Relaxed structures from a DFT study of these cases:
- a Ga vacancy near the interface of amorphous SiO2 on amorphous InGaZnO4
- a Ga vacancy with added 2 H near the interface of amorphous SiO2 on amorphous InGaZnO4

They can include metastable forms and reference structures, such as a clean host or a free molecule. Learned potentials proposed many of the starting structures, and made any amorphous part.

A periodic cell (Ga19H2In20O150Si35Zn20, charge +1), relaxed in HSE06:
246
Lattice="11 0 0 0 11 0 0 0 26.3236" pbc="T T T"
O 4.277 7.434 0.014
O 6.886 4.63 0.069
Si 9.324 10.055 0.064
O 9.899 0.506 0.233
O 7.663 10.046 0.248
Zn 9.005 2.111 0.421
O 6.823 1.993 0.513
O 4.676 3.796 0.623
Zn 0.452 5.902 0.556
O 1.498 7.626 0.575
Ga 6.312 0.244 0.703
O 2.065 2.595 0.731
In 5.393 5.894 0.96
O 6.774 7.446 1.035
O 9.564 6.052 1.065
O 3.023 10.63 1.078
O 9.934 9.032 1.183
Zn 2.975 3.977 1.928
In 8.64 7.567 2.043
O 9.211 3.137 2.056
Ga 0.633 8.736 2.065
In 1.959 1.082 2.194
O 1.044 4.887 2.242
O 5.837 10.946 2.439
Zn 4.112 9.637 2.555
O 4.223 5.505 2.683
O 0.661 10.551 2.804
Ga 10.719 3.718 2.862
O 2.245 8.511 3.046
Zn 7.828 2.501 3.137
O 3.193 2.581 3.317
O 6.019 2.95 3.284
O 10.588 7.59 3.265
O 0.579 2.226 3.531
Zn 3.467 7.109 3.695
O 7.991 8.658 3.708
O 3.28 10.984 3.722
Ga 5.443 4.597 3.821
O 6.907 5.732 3.794
Zn 7.221 10.395 3.789
Zn 0.634 6.093 3.91
O 4.901 8.422 3.944
In 4.92 1.307 3.951
O 8.47 0.93 4.155
Ga 1.809 9.923 4.327
O 10.154 4.675 4.451
In 10.547 0.726 4.593
Zn 6.537 7.52 4.585
Ga 2.376 2.273 4.991
O 2.241 6.306 4.995
In 9.642 8.408 5.112
O 0.079 9.818 5.238
O 6.129 0.102 5.304
In 8.234 5.083 5.315
O 4.698 4.766 5.498
O 1.563 0.75 5.595
O 4.104 2.02 5.791
O 7.185 3.4 5.801
O 2.654 9.098 5.812
Zn 4.784 9.46 5.753
O 1.681 3.72 5.892
O 8.297 7.016 5.939
Zn 10.791 3.685 6.086
In 7.739 1.37 6.229
O 9.932 1.974 6.245
Ga 2.991 4.956 6.25
O 0.018 7.173 6.33
Ga 1.819 7.596 6.495
O 5.877 7.963 6.523
O 8.565 9.605 6.666
Ga 5.566 3.731 6.873
O 9.462 4.854 7.312
In 1.954 10.534 7.314
Ga 4.456 1.135 7.377
O 2.971 6.423 7.432
Ga 7.475 8.296 7.411
O 4.285 10.318 7.518
O 6.034 2.037 7.671
Zn 4.943 6.765 7.738
O 3.735 3.902 7.765
O 6.205 5.236 7.832
Ga 10.096 6.615 7.79
Zn 10.534 1.71 8.128
O 8.513 1.064 8.253
O 1.604 8.571 8.252
Zn 9.382 10.246 8.251
O 2.838 1.234 8.362
O 0.234 10.917 8.424
O 9.038 4.379 8.612
O 8.626 7.316 8.607
Ga 2.472 2.995 8.701
O 0.64 3.238 8.719
O 0.306 6.087 9.063
O 6.872 9.2 9.063
Ga 7.25 4.965 9.281
Ga 7.171 1.421 9.416
O 4.422 7.752 9.374
In 2.308 6.91 9.463
In 4.87 9.8 9.528
Zn 0.568 9.252 9.758
O 5.547 0.751 9.933
Ga 10.79 4.467 9.857
O 6.84 3.274 10.031
O 9.698 9.675 10.206
Zn 5.005 2.548 10.55
O 3.089 2.799 10.523
In 8.039 8.238 10.498
O 3.589 5.648 10.553
O 6.744 6.233 10.588
Ga 4.981 6.764 10.915
O 3.195 10.114 10.851
O 0.367 1.31 11.04
In 2.319 0.89 11.118
O 8.233 1.046 11.086
O 9.54 3.95 11.137
O 1.406 8.028 11.093
Ga 9.939 0.247 11.231
O 0.922 4.905 11.353
H 8.959 5.983 11.625
Zn 2.779 4.372 11.688
O 9.242 6.907 11.694
In 7.899 2.986 11.947
O 4.79 8.177 12.087
H 6.962 5.327 12.295
O 5.709 2.457 12.378
In 0.381 6.758 12.421
O 7.454 9.126 12.395
Zn 10.878 3.783 12.591
In 2.823 8.857 12.644
Zn 7.776 0.102 12.944
O 3.338 1.243 13.007
O 7.334 4.721 12.957
O 9.781 10.687 12.995
O 4.537 5.44 13.234
O 5.831 0.02 13.347
Si 4.96 1.399 13.397
Ga 5.817 8.958 13.433
O 1.335 10.092 13.434
O 2.287 6.874 13.483
Zn 8.584 7.819 13.492
O 10.458 8.233 13.632
O 2.374 4.203 13.656
O 10.435 5.396 13.688
O 8.429 1.981 13.771
Si 10.826 9.787 13.897
O 0.083 2.462 13.962
Si 3.15 5.626 14.055
In 5.773 4.105 14.265
In 2.202 2.298 14.479
O 6.851 7.705 14.463
O 4.197 9.174 14.476
O 4.839 2.312 14.734
Si 9.645 2.401 14.787
Si 9.908 5.324 15.203
O 9.256 3.86 15.375
O 10.382 10.028 15.444
O 8.791 6.48 15.479
O 3.453 5.663 15.636
O 6.426 5.27 15.725
Si 7.167 6.663 15.706
Si 4.23 9.694 16.032
O 9.858 1.47 16.065
O 0.171 5.512 16.178
O 5.535 10.634 16.172
O 1.974 1.998 16.39
O 2.922 10.552 16.436
O 8.013 10.761 16.542
Si 9.617 10.948 16.527
O 4.468 3.727 17.111
O 6.821 7.394 17.1
O 4.413 8.482 17.068
Si 6.614 0.214 17.218
Si 3.681 5.134 17.156
Si 2.601 0.877 17.346
O 6.407 1.825 17.363
Si 0.657 5.439 17.706
O 2.199 4.937 17.774
Si 5.415 7.52 17.899
Si 5.075 2.521 18.003
O 4.581 6.144 18.031
O 10.183 10.655 17.998
O 3.96 1.359 18.079
O 0.581 6.942 18.308
O 1.56 0.567 18.529
O 10.668 4.464 18.525
O 6.462 10.583 18.693
Si 0.044 0.522 19.059
O 10.306 1.951 19.172
O 5.846 8.119 19.34
O 5.431 3.088 19.474
O 2.612 8.13 19.563
Si 1.22 7.317 19.734
Si 10.426 3.442 19.751
Si 5.913 9.657 19.887
O 4.377 9.972 20.297
O 1.527 5.94 20.498
O 0.074 10.849 20.513
O 3.145 3.801 20.563
O 9.112 3.863 20.611
O 0.23 8.24 20.609
Si 4.738 3.785 20.749
O 0.677 3.48 20.757
Si 3.349 8.852 20.822
O 5.175 5.335 20.89
Si 1.829 4.509 21.148
O 6.786 9.895 21.207
Si 0.613 9.615 21.389
O 4.04 7.683 21.714
O 2.208 9.626 21.659
O 5.069 2.977 22.1
Si 4.993 6.428 22.064
Si 8.85 3.93 22.206
O 6.47 6.966 22.336
O 7.625 2.974 22.611
O 1.941 4.798 22.734
O 8.534 5.426 22.744
O 8.904 8.025 22.746
O 10.93 9.676 22.832
Si 6.874 10.372 22.763
O 6.158 0.802 23.009
O 10.21 3.519 22.968
O 8.464 10.613 23.04
Si 6.196 2.404 23.091
Si 7.864 6.854 23.097
O 4.374 5.65 23.372
Si 9.464 9.402 23.398
O 6.306 9.253 23.746
Si 2.922 5.181 23.949
Si 10.592 3.578 24.531
O 5.847 2.893 24.603
O 7.616 6.846 24.712
O 0.747 2.479 24.792
O 2.399 6.48 24.794
O 2.968 3.827 24.863
O 9.582 9.267 24.998
O 2.98 1.033 25.145
O 10.901 5.059 25.148
O 2.825 9.242 25.189
O 9.158 3.295 25.279
Si 2.233 2.476 25.438
In 6.341 8.497 25.599
In 8.702 5.35 25.704
Si 2.739 7.717 25.806
Si 3.44 10.618 25.841
O 5.078 10.456 25.908
Si 6.001 3.277 26.166

A periodic cell (Ga19H2In20O150Si35Zn20, net moment 1 μB), relaxed in HSE06:
246
Lattice="11 0 0 0 11 0 0 0 26.3236" pbc="T T T"
O 6.843 4.545 0.034
Si 9.273 10.107 0.098
O 7.58 9.981 0.193
O 4.662 10.337 0.201
O 9.695 0.581 0.427
O 6.655 1.901 0.432
O 4.596 3.785 0.565
Zn 0.425 5.832 0.622
O 1.559 7.495 0.567
Zn 8.788 2.182 0.665
O 2.096 2.525 0.732
Ga 6.246 0.161 0.776
O 1.98 10.434 0.817
In 5.409 5.813 0.953
O 9.529 6.076 1.079
O 6.714 7.439 1.143
O 9.979 9.076 1.159
Ga 0.909 8.808 1.921
Zn 2.981 3.92 1.956
In 8.664 7.646 2.01
In 1.815 1.045 2.19
O 1.043 4.783 2.231
O 9.046 3.213 2.265
O 6.088 10.858 2.569
O 4.342 5.446 2.698
Zn 4.592 9.451 2.723
Ga 10.669 3.681 2.933
O 2.639 8.534 2.878
O 10.883 7.584 3.134
O 6.043 2.961 3.196
O 0.705 10.344 3.167
O 3.466 10.997 3.237
O 0.452 2.088 3.399
O 3.136 2.576 3.382
Zn 7.877 2.555 3.63
Zn 3.62 7.035 3.691
In 4.978 1.317 3.844
Ga 5.605 4.615 3.846
O 8.142 8.667 3.768
Zn 0.761 6.003 3.924
O 7.101 5.69 3.986
Zn 7.29 10.386 4.134
O 5.129 8.215 4.179
Ga 2.228 9.954 4.188
O 8.513 0.875 4.433
O 10.331 4.635 4.537
In 10.655 0.674 4.716
O 2.399 6.243 4.934
Zn 6.829 7.45 4.881
In 9.944 8.287 4.879
Ga 2.588 2.313 5.131
O 1.875 0.629 5.396
O 5.75 10.926 5.362
O 4.858 4.785 5.512
In 8.4 5.058 5.543
O 7.336 3.217 5.643
O 2.724 9.086 5.722
O 4.397 2.16 5.761
O 10.789 9.89 5.781
O 8.606 7.1 5.989
Zn 4.859 9.128 5.969
O 1.942 3.681 6.163
O 0.19 7.098 6.167
O 10.251 1.982 6.33
Zn 10.975 3.803 6.338
Ga 3.196 5.09 6.274
Ga 1.896 7.622 6.513
In 8.121 1.445 6.568
Ga 5.672 3.583 6.776
O 6.209 7.911 6.904
Ga 4.783 0.821 7.04
O 8.29 10.422 7.059
O 9.548 4.868 7.335
In 2.11 10.591 7.309
O 2.974 6.466 7.441
Ga 10.072 6.707 7.618
Zn 10.144 9.937 7.644
O 4.34 10.131 7.619
O 6.197 1.769 7.735
O 6.742 4.913 7.671
Ga 7.563 8.872 7.7
O 4.106 4.029 7.915
O 3.097 1.319 7.992
O 1.592 8.71 8.184
Zn 10.547 1.823 8.376
O 9.248 8.238 8.398
O 0.434 0.125 8.456
O 8.634 2.269 8.49
Ga 2.641 2.997 8.501
Zn 5.785 6.637 8.451
O 0.807 3.329 8.722
Ga 8.053 4.065 8.701
O 0.352 6.221 8.902
In 2.291 7.02 9.397
O 6.923 9.236 9.406
O 4.377 7.694 9.47
Ga 6.723 1.471 9.654
Ga 10.88 4.632 9.724
In 4.818 9.647 9.707
Zn 4.974 4.283 9.824
O 6.689 3.295 9.987
Zn 1.03 9.667 9.996
O 9.076 4.724 10.067
O 5.183 0.603 10.204
O 3.312 3 10.294
O 6.122 5.912 10.365
O 3.396 5.651 10.56
In 8.587 9.091 10.616
O 2.882 10.107 10.733
O 10.291 10.253 10.663
O 7.905 1.004 11.008
In 3.272 1.091 11.037
H 8.939 6.383 10.976
O 1.446 8.025 11.148
Ga 4.755 6.752 11.239
O 0.705 4.958 11.335
O 10.168 2.583 11.366
Zn 2.549 4.261 11.546
O 9.226 7.187 11.456
Ga 10.573 0.818 11.633
In 8.184 3.086 11.615
H 7.003 5.287 11.67
O 1.355 1.276 11.961
O 4.756 8.442 12.062
In 0.291 6.798 12.367
O 5.69 2.536 12.522
O 7.418 4.857 12.468
O 7.571 9.269 12.459
In 2.733 8.921 12.72
Zn 0.133 3.73 12.761
Zn 7.919 0.276 12.86
O 3.682 0.92 13.146
O 4.512 5.695 13.072
O 9.921 10.979 13.222
Zn 8.492 7.75 13.361
Ga 5.845 9.118 13.446
Si 5.18 1.348 13.546
O 2.353 4.239 13.453
O 2.194 6.936 13.496
O 6.092 0.025 13.597
O 10.313 5.391 13.615
O 10.362 8.319 13.551
O 8.319 2.166 13.671
In 5.934 4.301 13.829
Si 3.075 5.628 13.916
O 1.3 10.104 13.863
In 1.731 1.279 14.03
Si 10.701 9.806 14.053
O 10.956 2.472 14.199
O 6.766 7.781 14.421
O 4.125 9.228 14.483
O 5.32 2.46 14.728
Si 9.444 2.439 14.81
Si 9.804 5.337 15.143
O 9.109 3.914 15.42
O 8.716 6.541 15.359
O 6.372 5.301 15.484
O 3.434 5.617 15.497
Si 7.09 6.698 15.614
O 10.154 9.923 15.577
O 2.314 1.803 15.855
O 9.492 1.42 16.058
O 0.053 5.54 16.13
Si 4.088 9.634 16.066
O 5.301 10.679 16.27
O 2.745 10.354 16.604
Si 9.369 10.908 16.588
O 7.791 10.608 16.661
O 4.381 3.675 17.029
Si 3.608 5.083 17.012
O 4.369 8.384 17.025
Si 2.52 0.891 17.14
O 6.764 7.3 17.075
Si 6.427 0.166 17.309
O 6.288 1.778 17.434
Si 0.575 5.412 17.636
O 2.12 4.936 17.655
Si 5.351 7.425 17.864
O 3.782 1.368 18.05
Si 4.931 2.502 17.973
O 4.514 6.051 17.953
O 1.259 0.954 18.137
O 9.982 10.696 18.06
O 0.462 6.898 18.281
O 10.632 4.413 18.494
O 6.271 10.557 18.797
Si 10.931 0.637 18.963
O 10.07 1.968 19.274
O 5.749 8.038 19.319
O 5.281 3.098 19.436
O 2.477 7.982 19.618
Si 1.015 7.292 19.73
Si 10.347 3.466 19.77
Si 5.748 9.555 19.931
O 4.202 9.84 20.321
O 0.317 10.932 20.352
O 3.084 4.069 20.497
O 0.035 8.328 20.489
O 1.162 5.95 20.603
O 0.642 3.413 20.734
Si 4.659 3.845 20.705
O 9.098 3.996 20.673
O 5.29 5.324 20.914
Si 3.212 8.703 20.871
Si 1.698 4.54 21.145
Si 0.522 9.655 21.295
O 6.569 9.747 21.302
O 3.965 7.564 21.746
O 2.067 9.44 21.736
O 4.905 2.977 22.041
Si 4.975 6.363 22.109
Si 8.771 3.932 22.255
O 7.487 3.003 22.536
O 6.397 6.984 22.503
O 1.85 4.728 22.736
O 10.713 9.854 22.655
Si 6.648 10.351 22.817
O 5.986 0.821 22.919
O 8.481 5.412 22.878
O 8.834 8.042 22.85
Si 6.056 2.418 23.018
O 10.084 3.427 23.046
O 8.232 10.595 23.087
Si 7.822 6.85 23.207
O 4.328 5.513 23.351
Si 9.352 9.488 23.395
Si 2.877 5.04 23.927
O 6.012 9.382 23.922
O 5.746 2.901 24.536
Si 10.502 3.466 24.612
O 0.669 2.373 24.843
O 2.921 3.665 24.793
O 2.368 6.325 24.789
O 7.593 6.864 24.824
O 9.633 9.461 24.977
O 2.828 9.078 25.127
O 2.916 0.906 25.162
O 10.839 4.958 25.205
Si 2.178 2.359 25.442
O 9.086 3.209 25.392
In 6.235 8.412 25.662
In 8.679 5.289 25.753
Si 2.756 7.57 25.758
Si 3.091 10.472 25.955
Si 5.901 3.22 26.111
O 4.318 7.289 26.229

A periodic cell (Ga19H2In20O150Si35Zn20, net moment 1 μB), relaxed in HSE06:
246
Lattice="11 0 0 0 11 0 0 0 26.3236" pbc="T T T"
O 4.754 10.323 0.033
Si 9.314 10.087 0.075
O 7.623 9.973 0.167
O 9.75 0.562 0.38
O 6.715 1.908 0.404
O 1.569 7.496 0.52
Zn 8.842 2.162 0.593
O 4.646 3.775 0.565
Zn 0.449 5.813 0.585
Ga 6.279 0.168 0.71
O 2.176 2.502 0.721
O 2.124 10.448 0.808
In 5.409 5.809 0.931
O 9.544 6.059 0.994
O 6.674 7.458 1.115
O 10.013 9.062 1.148
In 8.648 7.62 1.877
Ga 0.947 8.743 1.904
Zn 3.012 3.881 1.977
In 1.912 1.016 2.194
O 9.069 3.228 2.18
O 1.075 4.746 2.185
O 6.065 10.809 2.473
O 4.336 5.418 2.69
Zn 4.628 9.414 2.706
O 2.723 8.482 2.838
Ga 10.709 3.623 2.856
O 10.99 7.503 3.083
O 0.755 10.272 3.123
O 6.016 2.859 3.201
O 0.457 2.019 3.308
O 3.518 10.959 3.328
O 3.148 2.55 3.447
Zn 7.878 2.518 3.487
O 8.199 8.6 3.635
Zn 3.677 7.012 3.741
Ga 5.575 4.527 3.812
O 7.039 5.627 3.917
Zn 0.822 5.924 3.903
Zn 7.429 10.342 3.852
In 5.038 1.229 4.011
O 5.156 8.233 4.22
Ga 2.252 9.872 4.151
O 8.573 0.873 4.271
O 10.382 4.547 4.477
In 10.658 0.644 4.661
Zn 6.873 7.439 4.797
In 9.988 8.195 4.777
O 2.442 6.159 4.959
Ga 2.577 2.22 5.181
O 6.162 10.918 5.247
O 1.762 0.576 5.399
In 8.447 4.982 5.373
O 4.801 4.596 5.486
O 7.325 3.203 5.611
O 2.68 9.047 5.699
O 10.582 9.866 5.722
O 8.612 7 5.791
O 4.269 1.894 5.923
Zn 5.07 9.368 5.925
O 0.252 7.06 6.113
O 1.875 3.591 6.228
O 10.142 1.88 6.325
Zn 10.889 3.684 6.327
Ga 3.171 4.968 6.289
In 7.973 1.295 6.395
Ga 1.974 7.545 6.506
Ga 5.694 3.528 6.759
O 6.233 7.984 6.864
O 9.501 4.83 7.235
In 2.03 10.504 7.254
O 3.239 6.461 7.402
O 8.162 10.502 7.442
Ga 10.089 6.626 7.519
O 6.15 1.853 7.619
Zn 10.037 9.858 7.59
O 4.277 10.143 7.571
Ga 4.54 0.965 7.669
O 6.531 4.922 7.77
O 3.972 3.93 7.925
Ga 7.546 8.796 7.867
Zn 5.324 6.616 7.959
O 2.784 1.267 8.213
O 9.263 8.127 8.231
O 1.688 8.611 8.179
Zn 10.391 1.685 8.359
O 0.345 10.98 8.431
O 8.5 2.267 8.462
Ga 2.43 3.022 8.531
Ga 7.96 4.108 8.748
O 0.489 6.119 8.731
O 0.609 3.243 8.789
Ga 6.865 1.464 9.408
In 2.317 6.993 9.416
O 4.5 7.534 9.538
O 6.89 9.079 9.575
O 5.087 0.675 9.673
Ga 10.783 4.69 9.657
In 4.809 9.567 9.696
Zn 4.877 4.155 9.827
O 9.02 4.978 9.921
O 6.645 3.265 9.987
Zn 0.961 9.681 10.003
O 3.21 3.027 10.301
O 3.333 5.608 10.641
O 6.108 5.789 10.694
O 2.922 10.11 10.721
O 10.334 10.39 10.817
O 7.689 0.691 10.866
H 8.874 6.73 10.895
In 8.404 9.647 10.862
In 3.228 1.105 10.996
O 1.429 8.036 11.113
O 0.527 4.976 11.343
O 9.742 2.515 11.454
Ga 4.646 6.668 11.452
O 9.178 7.444 11.486
Zn 2.319 4.221 11.552
Ga 10.587 0.918 11.838
In 7.715 2.66 11.826
O 1.31 1.57 11.955
H 7.311 5.215 12.023
O 4.713 8.427 12.096
O 5.705 2.442 12.422
In 0.198 6.893 12.356
Zn 10.489 3.883 12.607
O 7.497 4.588 12.737
In 2.697 8.938 12.751
O 7.557 9.4 12.754
O 3.6 1.038 13.085
O 4.51 5.636 13.152
O 9.916 0.014 13.382
O 2.169 6.843 13.425
Zn 8.487 7.786 13.414
O 2.4 4.135 13.497
Ga 5.767 9.123 13.533
Zn 7.91 0.158 13.627
Si 5.104 1.446 13.575
O 10.164 5.533 13.645
O 5.938 0.052 13.673
O 10.353 8.347 13.672
O 1.332 10.095 13.767
Si 3.051 5.58 13.947
In 1.88 2.013 13.979
O 8.203 2.056 13.993
In 5.853 4.131 14.031
O 10.834 2.661 14.1
Si 10.791 9.833 14.131
O 6.69 7.665 14.351
O 4.095 9.174 14.535
O 5.061 2.415 14.844
Si 9.456 2.503 14.947
Si 9.74 5.421 15.204
O 9.081 3.981 15.511
O 3.364 5.614 15.529
O 8.649 6.595 15.499
O 6.331 5.276 15.588
Si 7.007 6.694 15.634
O 10.31 9.978 15.686
O 2.081 1.994 15.951
O 0.043 5.616 16.127
Si 4.047 9.673 16.092
O 9.719 1.503 16.183
O 5.368 10.572 16.308
O 2.732 10.508 16.481
O 7.876 10.751 16.516
Si 9.481 10.974 16.645
O 6.609 7.43 17.012
Si 2.454 0.987 17.118
O 4.378 3.731 17.084
Si 3.566 5.103 17.055
O 4.178 8.451 17.124
Si 6.493 0.175 17.271
O 6.294 1.774 17.417
Si 0.555 5.477 17.64
O 2.076 4.935 17.681
Si 4.938 2.507 17.948
Si 5.239 7.497 17.873
O 3.765 1.401 17.992
O 4.443 6.104 17.979
O 1.262 0.916 18.202
O 9.935 10.731 18.166
O 0.515 6.968 18.28
O 10.568 4.513 18.491
O 6.433 10.539 18.757
Si 10.92 0.682 19.032
O 10.075 2.037 19.281
O 5.731 8.069 19.316
O 5.312 3.06 19.429
O 2.554 8.076 19.597
Si 1.107 7.358 19.716
Si 10.329 3.544 19.76
Si 5.833 9.59 19.904
O 4.3 9.928 20.318
O 0.283 0.009 20.444
O 3.104 4.012 20.471
O 0.126 8.381 20.49
O 1.295 6.011 20.575
O 0.64 3.498 20.692
Si 4.684 3.828 20.681
O 9.094 4.068 20.686
O 5.269 5.33 20.868
Si 3.296 8.789 20.852
Si 1.746 4.568 21.108
Si 0.587 9.702 21.319
O 6.678 9.762 21.26
O 4.029 7.625 21.722
O 2.152 9.537 21.71
O 4.951 2.985 22.031
Si 5.001 6.383 22.062
Si 8.807 3.945 22.271
O 6.454 6.949 22.43
O 7.529 3.01 22.54
O 1.888 4.726 22.703
O 10.803 9.81 22.703
O 8.879 8.027 22.823
Si 6.73 10.352 22.781
O 6.057 0.817 22.894
Si 6.098 2.415 23.004
O 10.142 3.419 23.009
O 8.523 5.4 22.976
O 8.313 10.59 23.076
Si 7.843 6.863 23.202
O 4.352 5.547 23.316
Si 9.411 9.461 23.39
O 6.083 9.353 23.847
Si 2.906 5.057 23.895
O 5.77 2.887 24.522
Si 10.557 3.459 24.577
O 2.374 6.345 24.736
O 0.723 2.374 24.835
O 2.959 3.694 24.782
O 7.587 6.904 24.812
O 9.671 9.407 24.973
O 2.968 0.923 25.106
O 2.84 9.087 25.076
O 10.885 4.95 25.167
O 9.128 3.199 25.334
Si 2.237 2.369 25.426
In 6.203 8.442 25.63
In 8.701 5.28 25.652
Si 2.765 7.58 25.711
Si 3.156 10.484 25.884
Si 5.945 3.224 26.09
O 4.317 7.285 26.191
O 6.872 4.561 26.315

A periodic cell (Ga19H2In20O150Si35Zn20, charge -1), relaxed in HSE06:
246
Lattice="11 0 0 0 11 0 0 0 26.3236" pbc="T T T"
Si 9.329 10.118 0.042
O 7.666 10.063 0.216
O 9.829 0.589 0.262
O 6.793 2.036 0.453
O 1.535 7.654 0.543
Zn 8.947 2.19 0.623
O 4.653 3.855 0.592
Zn 0.483 5.916 0.557
Ga 6.333 0.291 0.678
O 2.091 2.604 0.719
In 5.422 5.919 0.945
O 9.592 6.097 1.044
O 6.81 7.459 1.054
O 9.977 9.069 1.113
O 3.048 10.662 1.057
Zn 3.005 4.045 1.942
Ga 0.699 8.796 2.035
In 8.698 7.612 2.052
In 2.015 1.137 2.209
O 9.197 3.225 2.21
O 1.126 4.934 2.188
O 5.878 10.994 2.409
Zn 4.185 9.698 2.564
O 4.353 5.571 2.708
O 0.721 10.589 2.768
Ga 10.781 3.812 2.879
O 2.33 8.57 3.013
O 6.075 3.062 3.225
O 10.658 7.674 3.228
O 3.245 2.66 3.31
O 0.649 2.3 3.511
Zn 7.928 2.741 3.562
O 3.346 0.066 3.683
Zn 3.558 7.175 3.684
O 8.073 8.755 3.68
Ga 5.615 4.713 3.849
Zn 7.3 10.5 3.754
In 4.994 1.414 3.925
O 7.093 5.832 3.921
O 5.001 8.47 3.939
Zn 0.67 6.202 4.024
O 8.559 0.979 4.211
Ga 1.877 9.998 4.298
O 10.28 4.794 4.414
Zn 6.651 7.623 4.647
In 10.633 0.868 4.657
Ga 2.46 2.384 5.006
O 2.369 6.348 4.969
In 9.732 8.562 5.07
O 6.159 0.155 5.239
O 0.169 9.945 5.234
O 4.88 4.88 5.534
In 8.418 5.231 5.523
O 1.669 0.846 5.581
O 7.371 3.418 5.643
Zn 4.865 9.552 5.703
O 4.191 2.128 5.77
O 2.75 9.186 5.76
O 1.806 3.807 5.975
O 8.384 7.269 6.014
Zn 10.892 3.894 6.181
O 0.149 7.3 6.195
In 7.866 1.262 6.314
O 10.021 2.113 6.262
Ga 3.146 5.063 6.256
Ga 1.933 7.693 6.482
O 6 8.123 6.594
O 8.606 9.997 6.571
Ga 5.79 3.797 6.834
O 9.671 5.022 7.191
In 2.091 10.634 7.301
Ga 4.568 1.269 7.374
O 3.143 6.564 7.392
Ga 7.642 8.59 7.384
O 4.348 10.447 7.431
O 6.185 2.099 7.579
Ga 10.219 6.72 7.708
Zn 5.152 6.771 7.74
O 3.902 4.04 7.768
O 6.477 5.245 7.866
Zn 10.567 1.838 8.12
O 1.649 8.693 8.205
Zn 9.7 10.267 8.224
O 0.43 0.132 8.418
O 8.633 1.097 8.357
O 2.952 1.406 8.352
O 9.153 8.039 8.499
Ga 2.561 3.181 8.632
O 0.713 3.304 8.785
O 0.523 6.181 8.909
O 7.014 9.387 9.074
In 2.357 7.116 9.426
O 4.585 7.753 9.356
In 4.931 9.792 9.38
Ga 7.31 4.93 9.487
Ga 7.268 1.255 9.555
Ga 10.811 4.651 9.72
O 5.48 0.791 9.815
O 6.973 3.153 10.049
O 9.053 5.055 9.973
Zn 0.968 9.618 9.966
O 3.007 10.071 10.281
O 3.244 2.979 10.449
O 10.07 10.104 10.369
Zn 5.152 2.683 10.546
In 8.425 8.773 10.507
O 3.417 5.82 10.61
In 2.798 0.973 10.805
O 6.537 6.008 10.78
H 9.052 6.246 10.954
Ga 4.926 6.783 10.961
O 8.111 0.812 11.191
O 0.706 4.918 11.314
O 1.434 8.089 11.252
O 9.988 2.614 11.395
Ga 10.159 0.709 11.47
O 9.246 7.072 11.506
Zn 2.663 4.428 11.644
O 1.021 0.937 11.808
In 8.021 2.871 11.988
O 4.644 8.215 12.124
H 6.988 5.204 12.154
O 5.761 2.307 12.345
In 0.244 6.713 12.372
O 7.456 9.054 12.377
Zn 0.087 3.662 12.746
O 3.538 0.923 12.858
O 7.33 4.616 12.878
In 2.701 8.618 12.911
Zn 7.818 -0.001 13.008
O 9.825 10.728 13.122
O 4.307 5.213 13.227
Si 5.053 1.261 13.412
Zn 8.448 7.609 13.357
Ga 5.766 8.942 13.416
O 5.897 10.854 13.444
O 2.071 4.035 13.504
O 10.254 5.291 13.628
O 2.086 6.696 13.57
O 10.317 8.156 13.659
In 1.642 1.151 13.885
O 8.22 1.863 13.906
O 1.264 9.961 13.854
Si 2.898 5.346 14.041
Si 10.662 9.676 14.045
O 10.86 2.288 14.121
In 5.725 3.974 14.139
O 6.737 7.657 14.434
O 4.072 9.059 14.524
O 5.064 2.141 14.743
Si 9.438 2.287 14.897
Si 9.763 5.219 15.156
O 9.094 3.781 15.43
O 8.655 6.389 15.417
O 6.248 5.215 15.611
O 3.228 5.477 15.617
Si 7.033 6.575 15.645
O 10.17 9.887 15.582
O 2.178 1.632 15.754
O 0.023 5.417 16.147
Si 4.062 9.515 16.093
O 9.612 1.37 16.209
O 5.303 10.527 16.235
O 2.71 10.229 16.594
O 7.801 10.595 16.57
Si 9.391 10.836 16.627
Si 2.446 0.779 17.059
O 4.318 3.6 17.078
Si 3.525 4.991 17.121
O 6.731 7.236 17.093
O 4.323 8.28 17.073
Si 6.419 0.09 17.236
O 6.239 1.691 17.415
Si 0.516 5.342 17.668
O 2.051 4.835 17.798
Si 5.328 7.332 17.894
O 3.714 1.257 17.965
Si 4.868 2.381 17.959
O 4.466 5.97 18.014
O 1.205 0.85 18.087
O 9.929 10.591 18.128
O 0.428 6.855 18.258
O 10.541 4.381 18.528
O 6.313 10.451 18.711
Si 10.912 0.565 18.973
O 10.084 1.911 19.305
O 5.755 7.959 19.337
O 5.192 2.926 19.454
O 2.482 7.979 19.536
Si 1.03 7.271 19.684
Si 10.311 3.418 19.801
Si 5.79 9.502 19.881
O 4.248 9.805 20.273
O 0.348 10.898 20.368
O 0.067 8.301 20.469
O 3.057 3.962 20.569
O 1.22 5.939 20.558
Si 4.634 3.722 20.726
O 9.039 3.921 20.682
O 0.601 3.434 20.771
Si 3.251 8.66 20.794
O 5.28 5.202 20.882
Si 1.69 4.536 21.171
O 6.646 9.786 21.205
Si 0.579 9.61 21.289
O 3.993 7.495 21.637
O 2.131 9.392 21.692
Si 5.006 6.305 22.031
O 4.915 2.886 22.074
Si 8.761 3.922 22.274
O 6.446 6.916 22.354
O 7.488 2.997 22.605
O 8.873 8.032 22.749
O 10.819 9.779 22.679
Si 6.769 10.331 22.735
O 1.845 4.819 22.752
O 8.507 5.417 22.861
O 6.062 0.769 22.97
O 10.101 3.442 23.03
O 8.357 10.614 22.958
Si 6.071 2.372 23.07
Si 7.834 6.868 23.139
O 4.351 5.541 23.323
Si 9.405 9.455 23.339
O 6.249 9.217 23.747
Si 2.885 5.168 23.933
O 5.729 2.869 24.575
Si 10.554 3.549 24.582
O 7.615 6.908 24.749
O 0.726 2.459 24.799
O 2.929 3.822 24.841
O 2.434 6.502 24.762
O 9.606 9.404 24.932
O 2.975 1.04 25.11
O 10.901 5.051 25.134
O 2.855 9.263 25.16
Si 2.217 2.471 25.436
O 9.156 3.299 25.392
In 6.33 8.525 25.634
In 8.709 5.374 25.713
Si 2.77 7.741 25.779
Si 3.457 10.642 25.827
O 5.096 10.494 25.882
Si 5.957 3.301 26.122
O 6.85 4.661 26.277
O 4.314 7.458 26.3
